Relaxed structures: C2/c Y2SiO5(10-1) on P4/nmm PrOI(001)

2 cells of Y2SiO5(10-1) on 10 of PrOI(001), with [010] along [130]; the film is strained by +3.9% and −3.2% in the plane and −0.4% along its normal. The learned potential PET-MAD placed the film on the substrate, for up to three pairs of terminations. DFT then relaxed up to 6 Å on each side of the interface, with the rest of the substrate held and the rest of the film rigid, and the same atoms of each slab alone.

The interface (40 I, 200 O, 40 Pr, 32 Si and 64 Y atoms), relaxed in r2SCAN+rVV10:
376
Lattice="4.1046 12.3139 0 -12.3139 4.1046 0 0 0 51.2" pbc="T T F"
I -10.259 4.103 6.597
I -6.155 4.103 6.597
I -2.05 4.103 6.597
I -10.26 8.208 6.597
I -6.155 8.208 6.597
I -2.05 8.208 6.597
I 2.054 8.208 6.597
I -6.155 12.312 6.597
I -2.05 12.312 6.597
I 2.054 12.312 6.597
Pr -4.101 2.047 8.534
Pr 0.004 2.047 8.534
Pr -8.206 6.152 8.534
Pr -4.101 6.152 8.534
Pr 0.004 6.152 8.534
Pr -8.206 10.256 8.534
Pr -4.101 10.256 8.534
Pr 0.004 10.256 8.534
Pr -8.206 14.361 8.534
Pr -4.101 14.361 8.534
O -2.05 2.049 9.742
O -12.31 4.103 9.743
O -8.205 4.103 9.743
O -4.1 4.103 9.743
O 0.004 4.103 9.743
O -10.259 6.154 9.742
O -6.154 6.154 9.742
O -2.05 6.154 9.742
O -8.205 8.208 9.743
O -4.1 8.208 9.743
O 0.004 8.208 9.743
O -10.259 10.259 9.742
O -6.154 10.259 9.742
O -2.049 10.258 9.742
O 2.055 10.258 9.742
O -8.205 12.313 9.743
O -4.1 12.313 9.743
O 0.004 12.313 9.743
O -6.154 14.363 9.742
O -2.05 14.363 9.742
Pr -10.262 4.105 10.96
Pr -6.157 4.105 10.96
Pr -2.052 4.105 10.96
Pr -10.262 8.209 10.96
Pr -6.157 8.209 10.96
Pr -2.052 8.209 10.96
Pr 2.052 8.209 10.96
Pr -6.157 12.314 10.96
Pr -2.052 12.314 10.96
Pr 2.052 12.314 10.96
I -4.105 2.052 12.838
I 0 2.052 12.838
I -8.209 6.157 12.838
I -4.105 6.157 12.838
I 0 6.157 12.838
I -8.209 10.262 12.838
I -4.105 10.262 12.838
I 0 10.262 12.838
I -8.209 14.366 12.838
I -4.105 14.366 12.838
I -10.262 4.105 15.96
I -6.157 4.105 15.96
I -2.052 4.105 15.96
I -10.262 8.209 15.96
I -6.157 8.209 15.96
I -2.052 8.209 15.96
I 2.052 8.209 15.96
I -6.157 12.314 15.96
I -2.052 12.314 15.96
I 2.052 12.314 15.96
Pr -4.105 2.052 17.838
Pr 0 2.052 17.838
Pr -8.209 6.157 17.838
Pr -4.105 6.157 17.838
Pr 0 6.157 17.838
Pr -8.209 10.262 17.838
Pr -4.105 10.262 17.838
Pr 0 10.262 17.838
Pr -8.209 14.366 17.838
Pr -4.105 14.366 17.838
O -0.001 0.005 19.034
O -2.053 2.049 19.039
O -6.153 2.058 19.042
O -8.205 4.104 19.045
O -4.109 4.1 19.041
O 0.001 4.099 19.015
O -6.161 6.148 19.031
O -2.06 6.149 18.99
O -10.261 6.156 19.026
O -8.216 8.207 19.029
O -4.111 8.199 18.979
O 0.007 8.218 19.005
O -10.258 10.26 19.028
O -6.17 10.257 18.998
O -2.038 10.27 19.003
O 2.053 10.27 19.03
O -8.214 12.308 19.005
O -4.1 12.322 19.003
O 0.008 12.319 19.043
O -6.153 14.37 19.01
Pr -10.265 4.104 20.193
Pr -6.147 4.115 20.226
Pr -2.048 4.116 20.195
Pr -10.262 8.214 20.213
Pr -6.15 8.213 20.189
Pr -2.064 8.203 20.174
Pr 2.055 8.208 20.194
Pr -6.163 12.299 20.185
Pr -2.057 12.305 20.194
Pr 2.056 12.311 20.223
I -4.104 10.213 21.932
I -0.081 6.204 21.995
I -8.152 14.306 22.045
I 0.033 2.087 22.108
I -8.216 6.168 22.139
I -4.086 6.218 22.094
I 0.015 10.259 22.125
I -4.12 14.316 22.055
I -4.098 2.067 22.188
I -8.213 10.261 22.159
O -5.891 5.168 24.625
O 2.958 11.541 24.615
O 1.128 5.204 24.687
O -3.741 11.376 24.699
O 0.998 7.915 25.034
O -5.454 9.28 25.081
O -1.249 1.854 25.215
O -7.613 3.154 25.192
Y -6.108 7.225 25.228
Y 1.631 9.959 25.218
Y -0.421 3.838 25.257
Y -4.088 13.401 25.279
Si 1.081 6.436 25.727
Si -6.572 4.269 25.775
Si -4.479 10.409 25.758
Si 3.02 12.645 25.786
O -2.376 4.302 25.89
O -7.917 8.062 25.88
O -0.309 10.372 25.895
O -5.925 14.206 25.902
Y -3.394 2.379 26.329
Y -9.673 4.033 26.339
Y -1.346 8.497 26.35
Y -7.619 10.188 26.318
O -0.398 6.387 26.508
O -7.673 5.216 26.588
O -5.616 11.332 26.556
O 1.599 12.56 26.643
O -5.42 3.601 26.725
O -12.045 4.259 26.694
O -3.352 9.723 26.73
O -9.943 10.425 26.727
O 0.073 3.777 27.391
O -5.669 6.995 27.358
O 2.142 9.912 27.355
O -3.66 13.152 27.415
O -10.179 6.045 27.572
O -2.921 7.195 27.577
O -8.108 12.188 27.597
O -0.906 13.361 27.558
Y -1.87 5.151 27.827
Y -8.088 7.066 27.82
Y 0.156 11.299 27.82
Y -6.042 13.201 27.841
O -2.938 3.067 28.275
Si -4.372 6.98 28.317
Si -11.185 7.1 28.328
O -0.891 9.194 28.283
O -7.665 9.366 28.266
Si -2.333 13.14 28.333
Si -9.131 13.251 28.32
O -5.625 15.524 28.274
Y -5.096 3.541 28.981
Y -11.74 4.131 28.967
Y -3.044 9.696 28.988
Y -9.675 10.29 28.971
O -4.105 5.553 29.076
O -10.094 8.075 29.071
O -2.049 11.704 29.075
O -8.049 14.232 29.07
O 0.317 2.206 29.497
O -4.551 8.102 29.485
O 2.361 8.365 29.49
O -2.489 14.254 29.511
O -7.035 4.664 29.637
O 0.42 6.416 29.645
O -4.985 10.828 29.63
O 2.484 12.579 29.661
Y -1.907 2.457 30.144
Y -8.536 3.063 30.131
O -1.465 4.645 30.081
O -7.413 7.211 30.062
Y 0.151 8.612 30.149
Y -6.484 9.219 30.128
O 0.59 10.804 30.071
O -5.366 13.372 30.073
Si -0.396 5.638 30.821
Si -7.194 5.776 30.817
Si 1.657 11.795 30.821
Si -5.141 11.933 30.817
O -3.897 3.359 30.885
O -10.67 3.555 30.88
O -1.845 9.515 30.885
O -8.617 9.712 30.88
Y -3.542 5.61 31.343
Y -1.49 11.767 31.343
Y -9.699 7.706 31.351
Y -7.647 13.863 31.351
O -8.664 5.641 31.538
O -1.451 6.687 31.522
O -6.612 11.798 31.538
O 0.601 12.844 31.522
O 0.64 4.9 31.813
O -5.919 5.68 31.801
O 2.693 11.057 31.813
O -3.867 11.837 31.801
O -1.583 2.3 32.382
O -8.142 3.078 32.372
O 0.469 8.457 32.382
O -6.089 9.235 32.372
O -11.153 6.439 32.65
O -9.101 12.596 32.65
O -3.996 7.45 32.658
O -1.944 13.607 32.658
Y -3.958 2.37 32.844
Y -10.118 4.375 32.833
Y -1.905 8.527 32.844
Y -8.065 10.532 32.833
O -3.606 4.62 33.3
O -9.151 8.531 33.305
O -1.554 10.777 33.3
O -7.099 14.688 33.305
Si -0.311 2.207 33.37
Si 1.741 8.364 33.37
Si -5.053 8.496 33.364
Si -3.001 14.653 33.364
Y -5.621 5.524 34.042
Y -3.568 11.681 34.042
O -0.128 0.779 34.143
O -6.043 3.324 34.126
Y 1.009 4.927 34.059
O 1.924 6.936 34.143
O -3.99 9.48 34.126
Y 3.061 11.084 34.059
O -5.891 7.721 34.529
O -3.838 13.878 34.529
O -0.466 3.324 34.551
O 1.587 9.481 34.551
O -7.848 5.755 34.7
O -0.963 6.059 34.677
O -5.796 11.912 34.7
O 1.089 12.216 34.677
O -3.356 2.444 35.098
O -9.746 3.993 35.107
O -1.303 8.601 35.098
O -7.694 10.15 35.107
Y -2.434 4.451 35.175
Y -8.122 7.952 35.189
Y -0.382 10.608 35.175
Y -6.069 14.109 35.189
O -4.59 4.949 35.927
Si -8.683 4.98 35.868
Si -1.114 7.17 35.864
O -10.132 8.857 35.932
Si -6.63 11.136 35.868
O -2.538 11.106 35.927
Si 0.938 13.327 35.864
O -8.079 15.014 35.932
Y -5.672 2.943 36.398
Y -11.829 4.952 36.39
Y -3.62 9.1 36.398
Y -9.777 11.109 36.39
O -9.738 6.029 36.569
O -2.585 7.035 36.585
O -7.686 12.186 36.569
O -0.532 13.192 36.585
O -1.892 0.917 36.848
O 0.16 7.074 36.848
O -7.646 4.241 36.86
O -5.594 10.398 36.86
O -2.062 4.472 37.419
O -7.817 7.799 37.429
O -0.01 10.629 37.419
O -5.765 13.956 37.429
O 0.031 2.687 37.705
O -5.074 7.833 37.697
O 2.083 8.844 37.705
O -3.021 13.99 37.697
Y -4.038 5.769 37.88
Y -10.192 7.868 37.891
Y -1.986 11.926 37.88
Y -8.14 14.025 37.891
O -9.841 10.118 38.347
O -7.788 16.275 38.347
Si -1.026 3.733 38.411
O -5.124 3.768 38.352
Si -6.545 7.705 38.417
O -3.071 9.925 38.352
Si 1.026 9.89 38.411
Si -4.493 13.862 38.417
Y -1.593 0.761 39.089
Y -7.278 4.269 39.106
Y 0.459 6.918 39.089
Y -5.226 10.426 39.106
O 0.037 4.718 39.173
O -6.362 6.277 39.19
O 2.089 10.874 39.173
O -4.31 12.434 39.19
O -1.856 2.954 39.575
O -6.713 8.82 39.594
O 0.197 9.111 39.575
O -4.661 14.977 39.594
O -9.217 5.383 39.731
O -1.756 7.176 39.733
O -7.164 11.54 39.731
O 0.296 13.333 39.733
O -3.659 5.411 40.153
O -9.65 7.93 40.161
O -1.607 11.568 40.153
O -7.597 14.087 40.161
Y -4.066 3.198 40.285
Y -10.709 3.782 40.279
Y -2.013 9.355 40.285
Y -8.657 9.939 40.279
Si -2.577 6.389 40.898
Si -9.384 6.498 40.906
Si -0.525 12.546 40.898
Si -7.332 12.655 40.906
O -6.076 4.114 40.969
O 1.5 6.321 40.964
O -4.024 10.271 40.969
O 3.553 12.478 40.964
Y 0.437 4.212 41.418
Y -5.665 6.44 41.413
Y 2.489 10.369 41.418
Y -3.613 12.597 41.413
O -3.584 7.451 41.638
O -1.532 13.608 41.638
O -10.825 6.266 41.653
O -8.772 12.423 41.653
O -1.537 5.603 41.842
O -8.079 6.492 41.847
O 0.515 11.76 41.842
O -6.026 12.649 41.847
O -3.788 3.054 42.563
O -10.395 3.745 42.56
O -1.736 9.211 42.563
O -8.343 9.902 42.56
O -1.027 2.979 42.663
O -6.093 8.301 42.662
O 1.026 9.136 42.663
O -4.041 14.457 42.662
Y -0.115 0.851 42.91
Y -6.141 3.304 42.914
Y 1.937 7.008 42.91
Y -4.088 9.461 42.914
O 0.902 5.107 43.348
O -5.821 5.446 43.349
O 2.954 11.264 43.348
O -3.769 11.603 43.349
Si -2.458 2.908 43.521
Si -0.405 9.065 43.521
Si -7.193 9.221 43.519
Si -5.141 15.378 43.519
Y -1.054 5.563 43.961
Y -7.657 6.255 43.966
Y 0.998 11.719 43.961
Y -5.605 12.411 43.966
O -2.308 1.397 44.136
O -8.213 4.179 44.133
O -0.256 7.554 44.136
O -6.16 10.336 44.133
O -2.435 4.075 44.63
O -7.877 8.276 44.627
O -0.383 10.232 44.63
O -5.824 14.433 44.627

The strained slab of C2/c Y2SiO5(10-1) alone (160 O, 32 Si and 64 Y atoms), relaxed in r2SCAN+rVV10:
256
Lattice="4.1046 12.3139 0 -12.3139 4.1046 0 0 0 33.6" pbc="T T F"
O -5.877 5.191 6.79
O 0.994 5.31 6.789
O -3.825 11.348 6.79
O 3.046 11.467 6.79
O -1.169 1.827 7.289
O -7.573 3.118 7.291
O 0.883 7.984 7.289
O -5.52 9.275 7.291
Y -0.395 3.831 7.454
Y -6.11 7.208 7.454
Y 1.657 9.988 7.454
Y -4.058 13.365 7.454
Si -6.553 4.244 7.904
Si 1.029 6.473 7.904
Si -4.5 10.401 7.904
Si 3.081 12.63 7.904
O -2.345 4.276 8.089
O -7.936 8.026 8.088
O -0.293 10.433 8.089
O -5.884 14.183 8.088
Y -3.363 2.37 8.521
Y -9.657 4.004 8.514
Y -1.311 8.527 8.521
Y -7.605 10.16 8.515
O -7.658 5.172 8.746
O -5.606 11.329 8.746
O -0.406 6.396 8.758
O 1.647 12.553 8.758
O -5.399 3.578 8.866
O -12.008 4.265 8.856
O -3.347 9.734 8.866
O -9.956 10.422 8.856
O 0.1 3.76 9.575
O -5.671 6.98 9.576
O 2.152 9.917 9.575
O -3.619 13.137 9.575
O -10.16 6.014 9.79
O -2.917 7.215 9.773
O -8.108 12.171 9.79
O -0.865 13.372 9.773
Y -1.859 5.161 10.021
Y -8.076 7.025 10.024
Y 0.193 11.318 10.021
Y -6.024 13.181 10.024
O -2.927 3.061 10.463
Si -4.362 6.984 10.518
Si -11.17 7.081 10.524
O -0.875 9.218 10.463
O -7.669 9.348 10.455
Si -2.309 13.14 10.518
Si -9.118 13.238 10.524
O -5.617 15.505 10.455
Y -5.087 3.54 11.148
Y -11.729 4.121 11.139
Y -3.034 9.697 11.148
Y -9.676 10.278 11.139
O -4.09 5.549 11.262
O -10.086 8.065 11.26
O -2.037 11.706 11.262
O -8.034 14.222 11.26
O 0.319 2.193 11.687
O -4.54 8.105 11.683
O 2.372 8.35 11.687
O -2.487 14.262 11.683
O -7.033 4.671 11.81
O 0.424 6.411 11.829
O -4.981 10.828 11.81
O 2.477 12.568 11.829
Y -1.902 2.451 12.334
Y -8.533 3.062 12.317
O -1.458 4.639 12.265
O -7.407 7.211 12.256
Y 0.15 8.608 12.334
Y -6.481 9.219 12.317
O 0.594 10.796 12.265
O -5.354 13.368 12.256
Si -0.391 5.634 13.005
Si -7.189 5.772 13.001
Si 1.661 11.791 13.005
Si -5.137 11.929 13.001
O -3.893 3.355 13.07
O -1.841 9.512 13.07
O -8.613 9.709 13.064
O -6.56 15.866 13.064
Y -3.538 5.607 13.527
Y -9.695 7.703 13.536
Y -1.486 11.763 13.527
Y -7.642 13.86 13.536
O -8.66 5.638 13.723
O -1.447 6.683 13.707
O -6.607 11.795 13.723
O 0.606 12.84 13.707
O 0.645 4.896 13.998
O -5.915 5.677 13.985
O 2.697 11.053 13.998
O -3.862 11.834 13.985
O -1.579 2.297 14.567
O -8.137 3.075 14.556
O 0.474 8.454 14.567
O -6.085 9.232 14.556
O -11.149 6.435 14.835
O -3.992 7.447 14.843
O -9.097 12.592 14.835
O -1.94 13.604 14.843
Y -3.953 2.366 15.029
Y -10.113 4.371 15.018
Y -1.901 8.523 15.029
Y -8.061 10.528 15.018
O -3.602 4.616 15.485
O -9.146 8.528 15.489
Si -5.049 8.492 15.548
O -1.549 10.773 15.485
Si -2.996 14.649 15.548
O -7.094 14.685 15.489
Si -0.307 2.203 15.555
Si 1.746 8.36 15.555
Y 1.013 4.923 16.244
Y -5.616 5.52 16.227
Y 3.066 11.08 16.244
Y -3.564 11.677 16.227
O -0.123 0.775 16.328
O -6.038 3.32 16.31
O 1.929 6.932 16.328
O -3.986 9.477 16.31
O -0.461 3.32 16.736
O -5.886 7.718 16.714
O 1.591 9.477 16.736
O -3.834 13.875 16.714
O -7.844 5.751 16.885
O -0.959 6.056 16.862
O -5.792 11.908 16.885
O 1.093 12.213 16.862
O -3.351 2.441 17.282
O -9.742 3.99 17.292
O -1.299 8.598 17.282
O -7.69 10.146 17.292
Y -2.429 4.447 17.359
Y -8.117 7.948 17.374
Y -0.377 10.604 17.359
Y -6.065 14.105 17.374
Si -1.109 7.166 18.048
Si 0.943 13.323 18.048
O -4.585 4.946 18.111
Si -8.678 4.976 18.052
O -10.127 8.854 18.116
Si -6.626 11.133 18.052
O -2.533 11.103 18.111
O -8.075 15.011 18.116
Y -5.668 2.94 18.583
Y -11.825 4.948 18.574
Y -3.615 9.097 18.583
Y -9.772 11.105 18.574
O -9.733 6.025 18.753
O -2.58 7.032 18.77
O -7.681 12.182 18.753
O -0.528 13.189 18.77
O -1.887 0.914 19.032
O -7.642 4.238 19.045
O 0.165 7.071 19.032
O -5.59 10.395 19.045
O -2.058 4.469 19.603
O -7.813 7.796 19.614
O -0.005 10.626 19.603
O -5.761 13.953 19.614
O 0.035 2.684 19.89
O -5.069 7.829 19.881
O 2.088 8.841 19.89
O -3.017 13.986 19.881
Y -4.034 5.765 20.064
Y -10.188 7.865 20.076
Y -1.981 11.922 20.064
Y -8.135 14.022 20.076
O -5.119 3.765 20.536
O -3.067 9.922 20.536
O -9.836 10.115 20.532
O -7.784 16.272 20.532
Si -1.022 3.729 20.595
Si -6.541 7.702 20.602
Si 1.031 9.886 20.595
Si -4.489 13.859 20.602
Y -1.589 0.757 21.273
Y -7.273 4.265 21.291
Y 0.463 6.914 21.273
Y -5.221 10.422 21.291
O 0.042 4.714 21.357
O -6.358 6.274 21.375
O 2.094 10.871 21.357
O -4.305 12.431 21.375
O -1.851 2.95 21.759
O -6.709 8.816 21.779
O 0.201 9.107 21.759
O -4.656 14.973 21.779
O -9.212 5.379 21.916
O -1.752 7.172 21.918
O -7.16 11.536 21.916
O 0.3 13.329 21.918
O -3.655 5.407 22.338
O -9.645 7.927 22.345
O -1.602 11.564 22.338
O -7.593 14.084 22.345
Y -4.061 3.195 22.47
Y -10.705 3.778 22.464
Y -2.009 9.352 22.47
Y -8.652 9.935 22.464
O 1.505 6.318 23.149
Si -2.573 6.385 23.082
Si -9.38 6.495 23.09
Si -0.52 12.542 23.082
O 3.557 12.475 23.149
Si -7.327 12.652 23.09
O -6.072 4.111 23.154
O -4.019 10.268 23.154
Y 0.442 4.208 23.602
Y -5.661 6.437 23.598
Y 2.494 10.365 23.602
Y -3.609 12.594 23.598
O -10.82 6.262 23.837
O -3.58 7.447 23.822
O -8.768 12.419 23.837
O -1.527 13.604 23.822
O -1.533 5.599 24.027
O -8.074 6.488 24.031
O 0.52 11.756 24.027
O -6.022 12.645 24.031
O -3.783 3.05 24.747
O -10.391 3.742 24.744
O -1.731 9.207 24.747
O -8.338 9.899 24.744
O -1.022 2.976 24.847
O -6.089 8.297 24.847
O 1.03 9.133 24.847
O -4.036 14.454 24.847
Y -0.111 0.848 25.095
Y -6.136 3.301 25.098
Y 1.942 7.005 25.095
Y -4.084 9.458 25.098
O 0.907 5.104 25.533
O -5.817 5.442 25.533
O 2.959 11.261 25.533
O -3.764 11.599 25.533
Si -2.453 2.904 25.706
Si -0.401 9.061 25.706
Si -7.188 9.217 25.703
Si -5.136 15.375 25.703
Y -1.049 5.559 26.145
Y 1.003 11.716 26.145
Y -7.653 6.251 26.15
Y -5.601 12.408 26.15
O -2.304 1.393 26.32
O -8.208 4.176 26.318
O -0.251 7.55 26.32
O -6.156 10.333 26.318
O -2.431 4.072 26.814
O -7.872 8.273 26.812
O -0.379 10.228 26.814
O -5.82 14.429 26.812
